Relaxed structures: Pm-3m PbTiO3(110) on R-3m RbLaO2(10-14)

4 cells of PbTiO3(110) on 3 of RbLaO2(10-14), with [001] along [20-2-1]; the film is strained by +0.5% and −0.9% in the plane and +0.3% along its normal. The learned potential PET-MAD placed the film on the substrate, for up to three pairs of terminations. DFT then relaxed up to 6 Å on each side of the interface, with the rest of the substrate held and the rest of the film rigid, and the same atoms of each slab alone.

The interface (21 La, 126 O, 28 Pb, 21 Rb and 28 Ti atoms), relaxed in r2SCAN+rVV10:
224
Lattice="0 7.7844 0 -11.1671 0 0 0 0 51.84" pbc="T T F"
Rb -11.164 4.903 6.809
Rb -7.441 4.903 6.809
Rb -3.719 4.903 6.809
O -9.307 7.276 7.012
O -5.585 7.276 7.012
O -1.862 7.276 7.012
La -7.446 0.943 7.127
La -3.724 0.943 7.127
La -0.002 0.943 7.127
O -9.306 2.611 7.309
O -5.584 2.611 7.309
O -1.861 2.611 7.309
O -11.164 1.218 9.451
O -7.442 1.218 9.451
O -3.72 1.218 9.451
La -9.309 2.841 9.678
La -5.586 2.841 9.678
La -1.864 2.841 9.678
Rb -9.303 6.656 9.746
Rb -5.58 6.656 9.746
Rb -1.858 6.656 9.746
O -7.444 4.396 9.957
O -3.722 4.396 9.957
O 0 4.396 9.957
O -9.306 2.97 12.169
O -5.583 2.97 12.169
O -1.861 2.97 12.169
Rb -7.445 0.664 12.407
Rb -3.722 0.664 12.407
Rb 0 0.664 12.407
La -7.445 4.557 12.407
La -3.722 4.557 12.407
La 0 4.557 12.407
O -9.306 6.144 12.645
O -5.583 6.144 12.645
O -1.861 6.144 12.645
O -7.445 4.75 14.857
O -3.722 4.75 14.857
O 0 4.75 14.857
Rb -9.306 2.445 15.094
Rb -5.583 2.445 15.094
Rb -1.861 2.445 15.094
La -9.306 6.337 15.094
La -5.583 6.337 15.094
La -1.861 6.337 15.094
O -7.445 0.139 15.332
O -3.722 0.139 15.332
O 0 0.139 15.332
O -9.306 6.53 17.544
O -5.583 6.53 17.544
O -1.861 6.53 17.544
La -7.445 0.332 17.782
La -3.722 0.332 17.782
La 0 0.332 17.782
Rb -7.445 4.224 17.782
Rb -3.722 4.224 17.782
Rb 0 4.224 17.782
O -9.306 1.919 18.02
O -5.583 1.919 18.02
O -1.861 1.919 18.02
O -7.433 0.515 20.232
O -3.723 0.511 20.239
O 0 0.527 20.232
La -9.281 2.062 20.449
Rb -9.272 6.011 20.443
La -5.581 2.103 20.507
La -1.882 2.08 20.462
Rb -5.588 6.038 20.613
Rb -1.871 6.061 20.552
O -11.158 3.715 20.685
O -7.428 3.667 20.784
O -3.725 3.731 20.806
O -1.834 2.337 22.82
O -9.354 2.28 22.865
O -5.545 2.324 22.906
La -11.096 3.89 22.963
O -9.304 5.332 23.116
La -7.523 3.8 23.229
La -3.693 3.792 23.215
Rb -7.568 7.774 23.332
O -1.816 5.466 23.439
Rb -0.037 0.134 23.453
Rb -3.731 0.108 23.565
O -5.63 5.396 23.752
O -3.008 3.76 25.61
Pb -1.336 5.4 25.629
O -7.473 3.723 25.796
O -2.155 7.462 25.799
Pb -5.895 5.466 25.961
O -7.273 7.346 25.977
O -8.974 1.584 26.959
O -3.498 1.605 27.223
Ti -8.578 3.67 27.237
Pb -5.901 1.569 27.344
O -8.906 5.531 27.28
Ti -8.531 7.412 27.253
Pb -0.11 1.603 27.352
Ti -3.215 3.502 27.389
Ti -3.036 7.447 27.389
O -3.086 5.566 27.478
O -4.78 3.634 28.443
O -4.784 7.445 28.432
O -10.271 3.448 28.451
O -10.3 7.585 28.468
O -1.826 3.438 28.59
O -7.472 3.532 28.637
O -7.494 7.533 28.72
O -1.831 7.642 28.712
O -6.013 1.643 29.89
Ti -0.236 3.588 29.902
Ti -5.832 7.417 29.948
Ti -0.233 7.429 29.935
O -0.418 1.644 30.038
Ti -5.864 3.604 29.977
Pb -8.569 5.523 29.985
Pb -2.919 5.499 29.992
O -0.458 5.521 29.974
Pb -8.562 1.619 30.077
Pb -2.919 1.628 30.111
O -6.092 5.522 30.07
O -10.146 3.61 31.341
O -4.587 3.577 31.348
O -10.136 7.445 31.348
O -4.569 7.474 31.343
O -7.372 3.537 31.366
O -1.806 3.579 31.364
O -7.365 7.518 31.393
O -1.78 7.479 31.397
O -8.724 1.629 32.762
Pb -5.925 1.627 32.759
O -3.14 1.629 32.762
Pb -0.341 1.627 32.759
Ti -8.72 3.575 32.761
Ti -3.136 3.575 32.761
O -8.724 5.521 32.762
Pb -5.925 5.519 32.759
O -3.14 5.521 32.762
Pb -0.341 5.519 32.759
Ti -8.72 7.467 32.761
Ti -3.136 7.467 32.761
O -10.116 3.579 34.154
O -7.322 3.575 34.154
O -4.532 3.579 34.154
O -1.739 3.575 34.154
O -10.116 7.471 34.154
O -7.322 7.467 34.154
O -4.532 7.471 34.154
O -1.739 7.467 34.154
Pb -8.717 1.627 35.547
O -5.932 1.629 35.55
Pb -3.133 1.627 35.547
O -0.348 1.629 35.55
Ti -5.928 3.575 35.548
Ti -0.345 3.575 35.548
Pb -8.717 5.519 35.547
O -5.932 5.521 35.55
Pb -3.133 5.519 35.547
O -0.348 5.521 35.55
Ti -5.928 7.467 35.548
Ti -0.345 7.467 35.548
O -10.114 3.575 36.942
O -7.324 3.579 36.942
O -4.53 3.575 36.942
O -1.74 3.579 36.942
O -10.114 7.467 36.942
O -7.324 7.471 36.942
O -4.53 7.467 36.942
O -1.74 7.471 36.942
O -8.724 1.629 38.337
Pb -5.925 1.627 38.335
O -3.14 1.629 38.337
Pb -0.341 1.627 38.335
Ti -8.72 3.575 38.336
Ti -3.136 3.575 38.336
O -8.724 5.521 38.337
Pb -5.925 5.519 38.335
O -3.14 5.521 38.337
Pb -0.341 5.519 38.335
Ti -8.72 7.467 38.336
Ti -3.136 7.467 38.336
O -10.116 3.579 39.73
O -7.322 3.575 39.73
O -4.532 3.579 39.73
O -1.739 3.575 39.73
O -10.116 7.471 39.73
O -7.322 7.467 39.73
O -4.532 7.471 39.73
O -1.739 7.467 39.73
Pb -8.459 1.632 41.047
Pb -2.876 1.632 41.047
Pb -8.459 5.524 41.047
Pb -2.876 5.524 41.047
O -5.981 1.631 41.134
O -0.397 1.631 41.134
O -5.981 5.524 41.134
O -0.397 5.524 41.134
Ti -5.761 3.58 41.177
Ti -0.177 3.58 41.177
Ti -5.761 7.472 41.177
Ti -0.177 7.472 41.177
O -7.425 3.576 42.392
O -1.841 3.576 42.392
O -7.425 7.468 42.392
O -1.841 7.468 42.392
O -10.257 3.58 42.659
O -4.673 3.58 42.659
O -10.257 7.472 42.659
O -4.673 7.472 42.659
Pb -5.67 1.631 43.978
Pb -0.086 1.631 43.978
Ti -8.355 3.577 43.953
Ti -2.772 3.577 43.953
Pb -5.67 5.524 43.978
Pb -0.086 5.524 43.978
Ti -8.355 7.469 43.953
Ti -2.772 7.469 43.953
O -8.859 1.635 44.129
O -3.276 1.635 44.129
O -8.859 5.527 44.129
O -3.276 5.527 44.129
O -7.018 3.578 45.042
O -1.434 3.578 45.042
O -7.018 7.47 45.042
O -1.434 7.47 45.042

The strained slab of Pm-3m PbTiO3(110) alone (84 O, 28 Pb and 28 Ti atoms), relaxed in r2SCAN+rVV10:
140
Lattice="0 7.7844 0 -11.1671 0 0 0 0 33.6" pbc="T T F"
O -2.163 3.659 7.209
O -2.18 7.332 7.204
O -7.21 3.794 7.441
O -7.21 7.196 7.44
Pb -5.805 5.497 7.612
Pb -0.944 5.501 7.673
O -8.881 1.6 8.349
Pb -5.911 1.61 8.638
O -3.529 1.607 8.596
Pb -0.07 1.604 8.594
Ti -8.528 3.639 8.647
Ti -8.525 7.364 8.645
Ti -3.051 3.491 8.726
O -8.964 5.497 8.654
Ti -3.055 7.508 8.726
O -2.945 5.496 8.916
O -4.848 3.707 9.679
O -4.847 7.286 9.678
O -10.316 3.398 9.793
O -10.315 7.592 9.797
O -1.832 3.329 10.059
O -7.525 3.532 10.129
O -7.524 7.463 10.128
O -1.83 7.666 10.055
O -5.949 1.605 11.16
Ti -5.82 3.599 11.281
Ti -0.225 3.551 11.289
O -0.453 5.497 11.277
Ti -5.819 7.396 11.28
Ti -0.226 7.435 11.289
Pb -8.573 5.497 11.411
Pb -2.907 5.495 11.376
Pb -8.546 1.603 11.46
Pb -2.918 1.603 11.504
O -0.378 1.605 11.499
O -6.074 5.497 11.457
O -4.535 3.537 12.666
O -10.105 3.604 12.697
O -10.106 7.391 12.697
O -4.536 7.457 12.667
O -7.318 3.482 12.772
O -1.759 3.566 12.764
O -1.76 7.429 12.762
O -7.319 7.512 12.772
O -8.706 1.604 14.128
Pb -5.907 1.601 14.126
O -3.123 1.604 14.128
Pb -0.324 1.601 14.126
Ti -8.702 3.549 14.127
Ti -3.119 3.549 14.127
O -8.706 5.496 14.128
Pb -5.907 5.494 14.126
O -3.123 5.496 14.128
Pb -0.324 5.494 14.126
Ti -8.702 7.442 14.127
Ti -3.119 7.442 14.127
O -7.305 3.549 15.521
O -1.721 3.549 15.521
O -10.098 3.554 15.521
O -4.515 3.554 15.521
O -10.098 7.446 15.521
O -7.305 7.442 15.521
O -4.515 7.446 15.521
O -1.721 7.442 15.521
Pb -8.699 1.601 16.914
O -5.914 1.604 16.916
Pb -3.116 1.601 16.914
O -0.331 1.604 16.916
Ti -5.911 3.549 16.915
Ti -0.327 3.549 16.915
Pb -8.699 5.494 16.914
O -5.914 5.496 16.916
Pb -3.116 5.494 16.914
O -0.331 5.496 16.916
Ti -5.911 7.442 16.915
Ti -0.327 7.442 16.915
O -10.097 3.549 18.309
O -4.513 3.549 18.309
O -7.307 3.554 18.308
O -1.723 3.554 18.308
O -10.097 7.442 18.309
O -7.307 7.446 18.308
O -4.513 7.442 18.309
O -1.723 7.446 18.308
O -8.706 1.604 19.704
Pb -5.907 1.601 19.702
O -3.123 1.604 19.704
Pb -0.324 1.601 19.702
Ti -8.702 3.549 19.703
Ti -3.119 3.549 19.703
O -8.706 5.496 19.704
Pb -5.907 5.494 19.702
O -3.123 5.496 19.704
Pb -0.324 5.494 19.702
Ti -8.702 7.442 19.703
Ti -3.119 7.442 19.703
O -7.305 3.549 21.097
O -1.721 3.549 21.097
O -10.098 3.554 21.096
O -4.515 3.554 21.096
O -10.098 7.446 21.096
O -7.305 7.442 21.097
O -4.515 7.446 21.096
O -1.721 7.442 21.097
Pb -8.442 1.607 22.414
Pb -2.858 1.607 22.414
Pb -8.442 5.499 22.414
Pb -2.858 5.499 22.414
O -5.963 1.606 22.501
O -0.38 1.606 22.501
Ti -5.743 3.554 22.544
Ti -0.16 3.554 22.544
O -5.963 5.498 22.501
O -0.38 5.498 22.501
Ti -5.743 7.447 22.544
Ti -0.16 7.447 22.544
O -7.407 3.551 23.758
O -1.824 3.551 23.758
O -7.407 7.443 23.758
O -1.824 7.443 23.758
O -10.239 3.555 24.025
O -4.656 3.555 24.025
O -10.239 7.447 24.025
O -4.656 7.447 24.025
Pb -5.653 1.606 25.345
Pb -0.069 1.606 25.345
Ti -8.338 3.552 25.32
Ti -2.754 3.552 25.32
Pb -5.653 5.498 25.345
Pb -0.069 5.498 25.345
Ti -8.338 7.444 25.32
Ti -2.754 7.444 25.32
O -8.842 1.61 25.495
O -3.258 1.61 25.495
O -8.842 5.502 25.495
O -3.258 5.502 25.495
O -7 3.553 26.409
O -1.417 3.553 26.409
O -7 7.445 26.409
O -1.417 7.445 26.409
